Relaxed crystal structures

Rb2InAlS4 (C2), relaxed in r2SCAN+rVV10:
{"group": "C2", "cell": {"a": 7.838, "b": 11.094, "c": 6.126, "beta": 117.93}, "sites": [["Rb", "2a", 0, 0.357, 0], ["Rb", "2b", 0, 0.6314, 0.5], ["Al", "2a", 0, -0.0163, 0], ["In", "2b", 0, 0.0053, 0.5], ["S", "4c", 0.1927, 0.1013, 0.9021], ["S", "4c", 0.812, 0.8811, 0.6473]]}

K2InAlSe4 (I-42m), relaxed in r2SCAN+rVV10:
{"group": "I-42m", "cell": {"a": 8.007, "c": 6.678}, "sites": [["Al", "2a", 0, 0, 0], ["In", "2b", 0, 0, 0.5], ["K", "4c", 0, 0.5, 0], ["Se", "8i", 0.166, 0.166, 0.2296]]}

CsInS2 (I4/mcm), relaxed in r2SCAN+rVV10:
{"group": "I4/mcm", "cell": {"a": 8.281, "c": 6.907}, "sites": [["Cs", "4a", 0, 0, 0.25], ["In", "4b", 0, 0.5, 0.25], ["S", "8h", 0.1552, 0.6552, 0]]}

Cs4NaIn2TaS8 (P42/nmc), relaxed in r2SCAN+rVV10:
{"group": "P4_2/nmc", "origin": 1, "cell": {"a": 11.678, "c": 6.999}, "sites": [["Ta", "2a", 0, 0, 0], ["Na", "2b", 0, 0, 0.5], ["In", "4d", 0, 0.5, -0.0055], ["Cs", "8f", 0.2609, 0.2609, 0], ["S", "8g", 0, 0.1571, 0.1947], ["S", "8g", 0, 0.3458, 0.7434]]}

Rb4NaIn2TaSe8 (P42/nmc), relaxed in r2SCAN+rVV10:
{"group": "P4_2/nmc", "origin": 1, "cell": {"a": 11.676, "c": 7.086}, "sites": [["Ta", "2a", 0, 0, 0], ["Na", "2b", 0, 0, 0.5], ["In", "4d", 0, 0.5, -0.019], ["Rb", "8f", 0.2569, 0.2569, 0], ["Se", "8g", 0, 0.1671, 0.1996], ["Se", "8g", 0, 0.3341, 0.7299]]}

CsRbInAlSe4 (P4/nbm), relaxed in r2SCAN+rVV10:
{"group": "P4/nbm", "origin": 1, "cell": {"a": 8.399, "c": 6.808}, "sites": [["Rb", "2a", 0, 0, 0], ["Cs", "2b", 0, 0, 0.5], ["Al", "2c", 0, 0.5, 0], ["In", "2d", 0, 0.5, 0.5], ["Se", "8m", 0.1568, 0.6568, 0.2293]]}

Cs2RbIn2AlSe6 (I4/mcm), relaxed in r2SCAN+rVV10:
{"group": "I4/mcm", "cell": {"a": 8.46, "c": 20.728}, "sites": [["Rb", "4a", 0, 0, 0.25], ["Cs", "8f", 0, 0, 0.086], ["Al", "4b", 0, 0.5, 0.25], ["In", "8g", 0, 0.5, 0.0861], ["Se", "8h", 0.1611, 0.6611, 0], ["Se", "16l", 0.3441, 0.8441, 0.1748]]}

Cs2RbIn2AlSe6 (C2), relaxed in r2SCAN+rVV10:
{"group": "C2", "cell": {"a": 11.369, "b": 11.351, "c": 24.456, "beta": 90.27}, "sites": [["Se", "2a", 0, 0.25, 0], ["Se", "2a", 0, 0.7312, 0], ["Se", "4c", 0.2594, 0.011, 0.0073], ["Al", "4c", 0.1203, 0.1267, 0.0566], ["In", "4c", 0.872, 0.8785, 0.0534], ["Se", "4c", 0.0026, 0.0085, 0.1165], ["Se", "4c", 0.2309, 0.2567, 0.1153], ["Rb", "4c", 0.7508, 0.2508, 0.0907], ["Rb", "4c", 0.0108, 0.49, 0.092], ["Se", "4c", 0.881, 0.125, 0.34], ["Se", "4c", 0.1278, 0.3718, 0.3399], ["Se", "4c", 0.6046, 0.375, 0.3306], ["Se", "4c", 0.8781, 0.6486, 0.3304], ["In", "4c", 0.752, 0.252, 0.2753], ["In", "4c", 0.0006, 0.5005, 0.2751], ["Se", "4c", 0.8754, 0.3763, 0.208], ["Se", "4c", 0.1357, 0.6164, 0.2087], ["Cs", "4c", 0.1217, 0.1302, 0.2388], ["Cs", "4c", 0.3651, 0.3862, 0.2342], ["Al", "4c", -0.0043, 0.2577, 0.3953], ["In", "4c", 0.7474, 0.5065, 0.3856], ["Se", "4c", 0.8733, 0.3817, 0.4519], ["Se", "4c", 0.1216, 0.1329, 0.4512], ["Cs", "4c", 0.1272, 0.6257, 0.43], ["Cs", "4c", 0.3672, 0.3858, 0.4344]]}

CsInS2 (C2), relaxed in r2SCAN+rVV10:
{"group": "C2", "cell": {"a": 11.191, "b": 11.192, "c": 23.799, "beta": 90.15}, "sites": [["S", "2a", 0, 0.2586, 0], ["S", "2a", 0, 0.7423, 0], ["S", "4c", 0.2582, 0.0005, -0.0002], ["In", "4c", 0.1246, 0.1245, 0.0577], ["In", "4c", 0.8763, 0.8763, 0.0578], ["S", "4c", 0.0015, -0.0002, 0.1212], ["S", "4c", 0.2513, 0.2498, 0.1199], ["Cs", "4c", 0.75, 0.2509, 0.0967], ["Cs", "4c", 0.0002, 0.5011, 0.0963], ["S", "4c", 0.8767, 0.1215, 0.3421], ["S", "4c", 0.1309, 0.376, 0.3428], ["S", "4c", 0.6149, 0.3749, 0.3347], ["S", "4c", 0.8776, 0.6374, 0.3355], ["In", "4c", 0.7538, 0.2497, 0.2807], ["In", "4c", 1.0024, 0.4984, 0.2811], ["S", "4c", 0.8809, 0.3714, 0.2177], ["S", "4c", 0.1344, 0.6169, 0.2186], ["Cs", "4c", 0.1217, 0.1309, 0.2426], ["Cs", "4c", 0.3699, 0.3812, 0.2419], ["In", "4c", 0.9976, 0.2547, 0.4041], ["In", "4c", 0.7495, 0.5025, 0.3908], ["S", "4c", 0.8645, 0.3856, 0.4593], ["S", "4c", 0.1309, 0.1193, 0.4577], ["Cs", "4c", 0.1301, 0.6247, 0.4335], ["Cs", "4c", 0.3726, 0.3818, 0.432]]}

CsK2In2AlSe6 (C2), relaxed in r2SCAN+rVV10:
{"group": "C2", "cell": {"a": 11.31, "b": 11.267, "c": 23.293, "beta": 91.12}, "sites": [["Se", "2a", 0, 0.25, 0], ["Se", "2a", 0, 0.7368, 0], ["Se", "4c", 0.2583, 0.0166, 0.006], ["Al", "4c", 0.1228, 0.1295, 0.0615], ["In", "4c", 0.8759, 0.8843, 0.0588], ["Se", "4c", 0.0161, 0.0048, 0.1258], ["Se", "4c", 0.2328, 0.2635, 0.1227], ["K", "4c", 0.7461, 0.2629, 0.0839], ["K", "4c", 0.0174, 0.4902, 0.0854], ["Se", "4c", 0.8773, 0.1423, 0.3352], ["Se", "4c", 0.1259, 0.3908, 0.3345], ["Se", "4c", 0.5995, 0.3989, 0.3168], ["Se", "4c", 0.8688, 0.6685, 0.3158], ["In", "4c", 0.7489, 0.2688, 0.2643], ["In", "4c", -0.0029, 0.5166, 0.2636], ["Se", "4c", 0.8888, 0.373, 0.1949], ["Se", "4c", 0.1456, 0.618, 0.1964], ["K", "4c", 0.1031, 0.1611, 0.2391], ["K", "4c", 0.3511, 0.4132, 0.2345], ["Al", "4c", -0.0055, 0.2766, 0.3923], ["In", "4c", 0.7439, 0.5273, 0.3778], ["Se", "4c", 0.8715, 0.4045, 0.4492], ["Se", "4c", 0.124, 0.1507, 0.4501], ["Cs", "4c", 0.1223, 0.648, 0.4251], ["Cs", "4c", 0.3668, 0.4028, 0.4326]]}

CsK2In2AlSe6 (I4cm), relaxed in r2SCAN+rVV10:
{"group": "I4cm", "cell": {"a": 8.221, "c": 20.444}, "sites": [["Cs", "4a", 0, 0, 0.087], ["K", "4a", 0, 0, 0.253], ["K", "4a", 0, 0, 0.4154], ["In", "4b", 0.5, 0, 0.0862], ["Al", "4b", 0.5, 0, 0.252], ["In", "4b", 0.5, 0, 0.4144], ["Se", "8c", 0.1675, 0.6675, 0.9988], ["Se", "8c", 0.3398, 0.8398, 0.1766], ["Se", "8c", 0.1629, 0.6629, 0.327]]}
